Relaxed structures: Fd-3m C(100) on R-3m NaInS2(10-14)

10 cells of C(100) on 2 of NaInS2(10-14), with [021] along [1-210]; the film is strained by −0.7% and −4.3% in the plane and +0.6% along its normal. The learned potential PET-MAD placed the film on the substrate, for up to three pairs of terminations. DFT then relaxed up to 6 Å on each side of the interface, with the rest of the substrate held and the rest of the film rigid, and the same atoms of each slab alone.

The strained slab of Fd-3m C(100) alone (C160H20), relaxed in r2SCAN+rVV10:
180
Lattice="7.6152 0 0 0 7.9018 0 0 0 28" pbc="T T F"
C 1.254 0.707 6.867
C 2.557 1.146 6.866
C 5.822 2.284 6.863
C 7.122 2.729 6.863
C 2.779 3.863 6.867
C 4.078 4.308 6.865
C 7.347 5.445 6.867
C 1.033 5.89 6.868
C 4.301 7.023 6.864
C 5.601 7.47 6.864
C 5.715 0.926 7.543
C 2.665 2.505 7.547
C 7.235 4.086 7.544
C 4.19 5.666 7.544
C 1.144 7.249 7.546
C 3.432 0.135 7.559
C 0.377 1.717 7.559
C 4.951 3.296 7.556
C 1.905 4.875 7.559
C 6.473 6.458 7.558
C 4.551 0.606 8.495
C 6.877 1.243 8.498
C 1.497 2.186 8.495
C 3.833 2.825 8.493
C 6.068 3.768 8.493
C 0.784 4.406 8.495
C 3.025 5.346 8.494
C 5.356 5.984 8.495
C 7.593 6.926 8.495
C 2.312 7.567 8.494
C 7.237 0.132 9.421
C 1.907 0.926 9.368
C 4.192 1.716 9.417
C 6.476 2.509 9.367
C 1.143 3.297 9.417
C 3.426 4.085 9.368
C 5.712 4.875 9.42
C 0.384 5.666 9.37
C 2.668 6.456 9.417
C 4.952 7.245 9.368
C 0.771 0.532 10.291
C 3.044 1.319 10.29
C 5.34 2.114 10.291
C 7.612 2.898 10.291
C 2.29 3.692 10.291
C 4.563 4.477 10.291
C 6.861 5.274 10.291
C 1.521 6.06 10.291
C 3.815 6.853 10.291
C 6.087 7.638 10.293
C 3.429 0.135 11.183
C 5.713 0.925 11.183
C 0.383 1.715 11.183
C 2.667 2.505 11.183
C 4.952 3.295 11.183
C 7.236 4.086 11.183
C 1.906 4.876 11.183
C 4.19 5.666 11.183
C 6.475 6.456 11.183
C 1.144 7.246 11.183
C 4.571 0.53 12.08
C 6.856 1.32 12.08
C 1.525 2.11 12.08
C 3.809 2.9 12.08
C 6.094 3.691 12.08
C 0.763 4.481 12.08
C 3.048 5.271 12.08
C 5.332 6.061 12.08
C 0.002 6.851 12.08
C 2.286 7.641 12.08
C 7.236 0.135 12.973
C 1.906 0.925 12.973
C 4.19 1.715 12.973
C 6.475 2.505 12.973
C 1.144 3.295 12.973
C 3.429 4.086 12.973
C 5.713 4.876 12.973
C 0.383 5.666 12.973
C 2.667 6.456 12.973
C 4.952 7.246 12.973
C 0.763 0.53 13.87
C 3.048 1.32 13.87
C 5.332 2.11 13.87
C 0.002 2.9 13.87
C 2.286 3.691 13.87
C 4.571 4.481 13.87
C 6.856 5.271 13.87
C 1.525 6.061 13.87
C 3.809 6.851 13.87
C 6.094 7.641 13.87
C 3.429 0.135 14.763
C 5.713 0.925 14.763
C 0.383 1.715 14.763
C 2.667 2.505 14.763
C 4.952 3.295 14.763
C 7.236 4.086 14.763
C 1.906 4.876 14.763
C 4.19 5.666 14.763
C 6.475 6.456 14.763
C 1.144 7.246 14.763
C 4.571 0.53 15.66
C 6.856 1.32 15.66
C 1.525 2.11 15.66
C 3.809 2.9 15.66
C 6.094 3.691 15.66
C 0.763 4.481 15.66
C 3.048 5.271 15.66
C 5.332 6.061 15.66
C 0.002 6.851 15.66
C 2.286 7.641 15.66
C 7.237 0.135 16.549
C 1.906 0.925 16.549
C 4.191 1.715 16.549
C 6.476 2.505 16.549
C 1.145 3.296 16.549
C 3.429 4.086 16.549
C 5.714 4.876 16.549
C 0.383 5.666 16.549
C 2.668 6.456 16.549
C 4.953 7.247 16.549
C 0.764 0.53 17.445
C 3.049 1.32 17.445
C 5.333 2.11 17.445
C 0.003 2.901 17.445
C 2.287 3.691 17.445
C 4.572 4.481 17.445
C 6.856 5.271 17.445
C 1.526 6.061 17.445
C 3.81 6.852 17.445
C 6.095 7.642 17.445
C 3.431 0.136 18.331
C 5.716 0.926 18.331
C 0.385 1.716 18.331
C 2.669 2.506 18.331
C 4.954 3.296 18.331
C 7.239 4.086 18.331
C 1.908 4.877 18.331
C 4.193 5.667 18.331
C 6.477 6.457 18.331
C 1.147 7.247 18.331
C 4.573 0.534 19.238
C 6.858 1.324 19.238
C 1.527 2.115 19.238
C 3.812 2.905 19.238
C 6.096 3.695 19.238
C 0.765 4.485 19.238
C 3.05 5.275 19.238
C 5.335 6.066 19.238
C 0.004 6.856 19.238
C 2.289 7.646 19.238
C 7.109 0.093 20.075
C 1.778 0.883 20.075
C 4.063 1.673 20.075
C 6.347 2.463 20.075
C 1.016 3.253 20.075
C 3.301 4.044 20.075
C 5.586 4.834 20.075
C 0.255 5.624 20.075
C 2.539 6.414 20.075
C 4.824 7.204 20.075
H 0.799 0.602 20.295
H 3.084 1.392 20.295
H 5.368 2.182 20.295
H 0.038 2.972 20.295
H 2.322 3.762 20.295
H 4.607 4.553 20.295
H 6.891 5.343 20.295
H 1.561 6.133 20.295
H 3.845 6.923 20.295
H 6.13 7.713 20.295
H 7.418 0.158 21.125
H 2.087 0.948 21.125
H 4.372 1.738 21.125
H 6.657 2.528 21.125
H 1.326 3.318 21.125
H 3.611 4.109 21.125
H 5.895 4.899 21.125
H 0.565 5.689 21.125
H 2.849 6.479 21.125
H 5.134 7.269 21.125
